Relaxed structures: P4/mmm FePd(101) on P4/mmm FePt(101)

1 cell of FePd(101) on 1 of FePt(101), with [010] along [010]; the film is strained by +1.0% and +0.1% in the plane and −0.6% along its normal. The learned potential PET-MAD placed the film on the substrate, for up to three pairs of terminations. DFT then relaxed up to 6 Å on each side of the interface, with the rest of the substrate held and the rest of the film rigid, and the same atoms of each slab alone.

The interface (12 Fe, 6 Pd and 6 Pt atoms), relaxed in r2SCAN+rVV10:
24
Lattice="2.7272 0 0 0 4.6038 0 0 0 38.4" pbc="T T F"
Fe 0 1.13 7.238
Pt 1.364 3.432 7.238
Pt 1.364 0.444 9.435
Fe 0 2.746 9.435
Pt 1.364 2.059 11.632
Fe 0 4.361 11.632
Fe 0 1.391 13.829
Pt 1.364 3.692 13.816
Pt 1.364 0.684 16.018
Fe 0 2.971 15.98
Fe 0 0.061 18.19
Pt 1.364 2.39 18.207
Pd 1.364 0.628 20.407
Fe 0 2.963 20.37
Pd 1.364 2.372 22.534
Fe 0 0.079 22.61
Fe 0 1.611 24.707
Pd 1.364 3.913 24.743
Pd 1.364 0.926 26.909
Fe 0 3.228 26.909
Fe 0 0.212 29.081
Pd 1.364 2.514 29.081
Fe 0 1.799 31.253
Pd 1.364 4.101 31.253

The strained slab of P4/mmm FePd(101) alone (6 Fe and 6 Pd atoms), relaxed in r2SCAN+rVV10:
12
Lattice="2.7272 0 0 0 4.6038 0 0 0 24" pbc="T T F"
Pd 1.362 0.699 6.553
Fe 2.726 3.049 6.676
Fe 2.726 4.584 8.668
Pd 1.362 2.28 8.764
Fe 2.726 1.645 10.938
Pd 1.363 3.942 10.893
Pd 1.363 0.917 13.086
Fe 2.727 3.219 13.086
Fe 2.727 0.203 15.257
Pd 1.363 2.505 15.257
Fe 2.727 1.791 17.429
Pd 1.363 4.093 17.429
